Relaxed surfaces of LuBO3 (Cmcm)

Miller indices refer to the conventional cell with roughly a = 11.2 Å, b = 6.4 Å, c = 8.7 Å. A slab's termination, or an adsorbate's site, needn't be the most stable one. Unless it was free, the lattice is the bulk crystal's, which may come from another functional.

A (110) slab (12 B, 12 Lu and 36 O atoms), relaxed in r2SCAN:
60
Lattice="6.4417 0 0 0 8.7291 0 0 0 25.7706" pbc="T T F"
O 0.225 2.182 7.618
B 1.509 2.182 8.132
O 0.73 6.547 8.183
O 4.48 5.312 8.292
O 4.48 7.782 8.292
O 2.06 0.964 8.449
O 2.06 3.4 8.449
Lu 0.022 4.392 8.397
Lu 0.022 8.701 8.397
B 3.994 6.547 8.542
O 2.886 6.547 9.439
B 1.306 6.547 9.49
Lu 3.208 0.017 10.049
O 5.451 0.926 10.036
O 5.451 3.439 10.036
Lu 3.208 4.348 10.049
O 1.017 5.301 10.196
O 1.017 7.792 10.196
B 5.093 2.182 10.639
O 3.601 2.182 10.742
O 4.22 5.272 11.821
O 4.22 7.822 11.821
O 2.015 0.933 11.952
B 2.723 2.182 11.958
O 5.722 2.182 11.995
O 2.015 3.431 11.952
Lu 0.032 4.369 11.961
Lu 0.032 8.724 11.961
B 4.559 6.547 12.423
O 6.059 6.547 12.573
O 3.579 2.182 13.197
B 5.079 2.182 13.348
Lu 3.164 0.005 13.809
Lu 3.164 4.36 13.809
O 1.182 5.298 13.819
B 0.473 6.547 13.813
O 3.916 6.547 13.776
O 1.182 7.796 13.819
O 5.418 0.907 13.949
O 5.418 3.457 13.949
O 6.037 6.547 15.029
B 4.546 6.547 15.132
O 2.179 0.937 15.575
O 2.179 3.428 15.575
Lu 6.43 4.381 15.721
O 4.187 5.29 15.735
O 4.187 7.804 15.735
Lu 6.43 8.713 15.721
O 0.311 2.182 16.332
B 1.891 2.182 16.281
B 5.644 2.182 17.229
O 1.136 5.329 17.321
O 1.136 7.765 17.321
Lu 3.175 0.028 17.374
Lu 3.175 4.337 17.374
O 5.159 0.947 17.478
O 5.159 3.417 17.478
O 2.467 2.182 17.587
B 1.687 6.547 17.638
O 2.971 6.547 18.153

A (100) slab (12 B, 12 Lu and 36 O atoms), relaxed in r2SCAN with the first 24 atoms held:
60
Lattice="6.4335 0 0 0 8.7291 0 0 0 25.1713" pbc="T T F"
O 4.229 0.931 11.231
O 4.229 3.433 11.231
O 2.204 5.296 11.231
O 2.204 7.798 11.231
Lu 0 0 11.299
Lu 0 4.365 11.299
B 4.583 2.182 11.841
B 1.85 6.547 11.841
O 6.08 2.182 11.97
O 0.353 6.547 11.97
Lu 3.217 0 13.201
O 1.202 0.91 13.201
B 0.505 2.182 13.201
O 3.953 2.182 13.201
O 1.202 3.455 13.201
Lu 3.217 4.365 13.201
O 5.232 5.275 13.201
O 2.481 6.547 13.201
B 5.929 6.547 13.201
O 5.232 7.819 13.201
O 6.08 2.182 14.432
O 0.353 6.547 14.432
B 4.583 2.182 14.561
B 1.85 6.547 14.561
O 0.719 2.182 7.572
O 5.714 6.547 7.572
O 4.472 0.946 7.703
O 4.472 3.418 7.703
O 1.962 5.311 7.703
O 1.962 7.783 7.703
Lu 0 0 7.818
Lu 0 4.365 7.818
B 3.988 2.182 7.947
B 2.446 6.547 7.947
O 2.876 2.182 8.845
O 3.557 6.547 8.845
B 1.298 2.182 8.864
B 5.135 6.547 8.864
Lu 3.217 0 9.498
Lu 3.217 4.365 9.498
O 1.01 0.934 9.583
O 1.01 3.431 9.583
O 5.424 5.299 9.583
O 5.424 7.795 9.583
Lu 0 0 15.156
O 4.225 0.93 15.165
O 4.225 3.434 15.165
Lu 0 4.365 15.156
O 2.208 5.295 15.165
O 2.208 7.799 15.165
Lu 3.217 0 16.822
O 1.153 0.963 16.751
O 1.153 3.402 16.751
Lu 3.217 4.365 16.822
O 5.28 5.327 16.751
O 5.28 7.767 16.751
B 1.695 2.182 17.062
B 4.739 6.547 17.062
O 2.986 2.182 17.578
O 3.447 6.547 17.578

A (310) slab (24 B, 24 Lu and 72 O atoms), relaxed in r2SCAN:
120
Lattice="8.7291 0 0 0 11.1479 0 0 0 27.6207" pbc="T T F"
O 0.87 3.705 7.89
O 3.495 3.705 7.89
B 2.182 10.737 8.044
O 0.945 0.13 8.065
O 3.42 0.13 8.065
O 0.943 7.36 8.09
O 3.421 7.36 8.09
B 2.182 7.883 8.062
O 2.182 9.318 8.207
B 2.182 3.775 8.472
O 6.547 6.159 8.546
O 6.547 8.674 8.526
Lu 0.107 1.923 9.04
Lu 4.258 1.923 9.04
Lu 4.434 5.578 8.995
Lu 8.66 5.578 8.995
Lu 4.502 9.252 9.042
Lu 8.592 9.252 9.042
B 6.547 7.404 9.324
O 2.182 2.491 9.415
O 2.182 4.987 9.364
O 6.547 1.887 9.631
O 5.275 3.829 10.036
O 7.818 3.829 10.036
O 5.298 11.061 9.989
O 7.796 11.061 9.989
O 5.301 7.436 10.149
O 7.793 7.436 10.149
B 6.547 0.522 10.313
B 6.547 3.232 10.352
B 2.182 5.093 10.828
B 2.182 2.38 10.884
O 0.924 9.282 10.973
O 3.44 9.282 10.973
O 0.899 1.762 11.203
O 3.466 1.762 11.203
O 0.92 5.686 11.203
O 3.444 5.686 11.203
O 2.182 3.724 11.507
B 2.182 9.282 11.681
O 6.547 0.663 11.811
O 6.547 3.091 11.841
Lu 4.382 7.422 12.137
Lu 8.712 7.422 12.137
Lu 4.38 11.141 12.199
Lu 8.713 11.141 12.199
Lu 4.371 3.77 12.255
Lu 8.723 3.77 12.255
O 2.182 10.512 12.539
O 2.182 8.057 12.55
B 6.547 1.868 12.693
O 6.547 7.451 12.94
O 5.301 5.482 13.233
O 7.793 5.482 13.233
O 5.278 9.414 13.214
O 7.816 9.414 13.214
O 5.296 1.859 13.398
O 7.798 1.859 13.398
B 6.547 6.098 13.584
B 6.547 8.811 13.574
B 2.182 7.935 14.046
B 2.182 10.647 14.037
O 0.931 3.739 14.223
O 3.433 3.739 14.223
O 0.936 0.115 14.388
O 3.429 0.115 14.388
O 0.913 7.332 14.406
O 3.451 7.332 14.406
O 2.182 9.294 14.681
B 2.182 3.73 14.928
O 6.547 6.233 15.082
O 6.547 8.688 15.07
Lu 0.006 1.828 15.366
Lu 4.358 1.828 15.366
Lu 0.016 5.604 15.422
Lu 4.349 5.604 15.422
Lu 0.017 9.323 15.484
Lu 4.347 9.323 15.484
O 2.182 2.507 15.78
O 2.182 4.935 15.809
B 6.547 7.464 15.94
O 6.547 1.874 16.113
O 5.264 3.836 16.418
O 7.83 3.836 16.418
O 5.285 11.059 16.418
O 7.809 11.059 16.418
O 5.289 7.463 16.648
O 7.805 7.463 16.648
B 6.547 3.217 16.737
B 6.547 0.505 16.793
B 2.182 2.366 17.269
B 2.182 5.075 17.308
O 0.936 9.31 17.472
O 3.428 9.31 17.472
O 0.911 1.768 17.585
O 3.454 1.768 17.585
O 0.933 5.684 17.632
O 3.432 5.684 17.632
O 2.182 3.71 17.99
O 6.547 3.107 18.206
O 6.547 0.61 18.257
B 2.182 9.341 18.297
Lu 0.069 0.019 18.626
Lu 4.295 0.019 18.626
Lu 4.472 3.675 18.581
Lu 8.622 3.675 18.581
Lu 0.137 7.493 18.578
Lu 4.228 7.493 18.578
B 6.547 1.823 19.149
O 2.182 8.072 19.094
O 2.182 10.586 19.074
O 6.547 7.427 19.414
O 5.308 9.385 19.531
O 7.786 9.385 19.531
O 5.31 5.467 19.555
O 7.784 5.467 19.555
B 6.547 6.008 19.576
B 6.547 8.863 19.559
O 5.234 1.892 19.731
O 7.86 1.892 19.731

A (010) slab (24 B, 24 Lu and 72 O atoms), relaxed in r2SCAN:
120
Lattice="8.7291 0 0 0 11.162 0 0 0 27.6233" pbc="T T F"
O 5.237 5.581 7.89
O 7.856 5.581 7.89
B 6.547 1.456 8.026
B 6.547 9.706 8.026
O 5.297 1.943 8.057
O 7.797 1.943 8.057
O 5.297 9.219 8.057
O 7.797 9.219 8.057
O 6.547 0 8.231
B 6.547 5.581 8.489
O 2.182 4.333 8.587
O 2.182 6.829 8.587
Lu 0.058 3.816 8.991
Lu 4.307 3.816 8.991
Lu 0.058 7.346 8.991
Lu 4.307 7.346 8.991
Lu 4.396 0 9.096
Lu 8.698 0 9.096
O 6.547 4.323 9.382
B 2.182 5.581 9.358
O 6.547 6.839 9.382
O 2.182 0 9.613
O 0.922 1.954 9.98
O 3.443 1.954 9.98
O 0.922 9.208 9.98
O 3.443 9.208 9.98
O 0.904 5.581 10.192
O 3.46 5.581 10.192
B 2.182 1.381 10.314
B 2.182 9.781 10.314
B 6.547 4.218 10.838
B 6.547 6.944 10.838
O 5.288 0 10.971
O 7.806 0 10.971
O 5.283 3.619 11.221
O 7.81 3.619 11.221
O 5.283 7.543 11.221
O 7.81 7.543 11.221
O 6.547 5.581 11.488
B 6.547 0 11.706
O 2.182 1.221 11.812
O 2.182 9.941 11.812
Lu 0.018 1.929 12.207
Lu 4.346 1.929 12.207
Lu 4.373 5.581 12.195
Lu 8.72 5.581 12.195
Lu 0.018 9.233 12.207
Lu 4.346 9.233 12.207
O 6.547 1.224 12.531
O 6.547 9.938 12.531
B 2.182 0 12.685
O 2.182 5.581 12.962
O 0.938 3.606 13.242
O 3.426 3.606 13.242
O 0.938 7.556 13.242
O 3.426 7.556 13.242
O 0.908 0 13.379
O 3.456 0 13.379
B 2.182 4.226 13.589
B 2.182 6.936 13.589
B 6.547 1.355 14.035
B 6.547 9.807 14.035
O 5.273 5.581 14.244
O 7.821 5.581 14.244
O 5.303 1.975 14.381
O 7.791 1.975 14.381
O 5.303 9.187 14.381
O 7.791 9.187 14.381
O 6.547 0 14.661
B 6.547 5.581 14.938
O 2.182 4.357 15.092
O 2.182 6.805 15.092
Lu 0.009 0 15.429
Lu 4.356 0 15.429
Lu 4.383 3.652 15.416
Lu 8.711 3.652 15.416
Lu 4.383 7.51 15.416
Lu 8.711 7.51 15.416
O 6.547 4.36 15.811
O 6.547 6.802 15.811
B 2.182 5.581 15.918
O 2.182 0 16.135
O 0.919 1.962 16.402
O 3.446 1.962 16.402
O 0.919 9.2 16.402
O 3.446 9.2 16.402
O 0.923 5.581 16.652
O 3.441 5.581 16.652
B 2.182 1.363 16.785
B 2.182 9.799 16.785
B 6.547 4.2 17.309
B 6.547 6.962 17.309
O 5.269 0 17.431
O 7.825 0 17.431
O 5.286 3.627 17.644
O 7.807 3.627 17.644
O 5.286 7.535 17.644
O 7.807 7.535 17.644
O 6.547 5.581 18.011
O 2.182 1.258 18.241
O 2.182 9.904 18.241
B 6.547 0 18.265
Lu 0.032 5.581 18.527
Lu 4.333 5.581 18.527
Lu 4.423 1.765 18.633
Lu 8.671 1.765 18.633
Lu 4.423 9.397 18.633
Lu 8.671 9.397 18.633
O 6.547 1.248 19.036
O 6.547 9.914 19.036
B 2.182 0 19.134
O 2.182 5.581 19.393
O 0.932 3.638 19.566
O 3.432 3.638 19.566
B 2.182 4.125 19.597
B 2.182 7.037 19.597
O 0.932 7.524 19.566
O 3.432 7.524 19.566
O 0.873 0 19.733
O 3.492 0 19.733
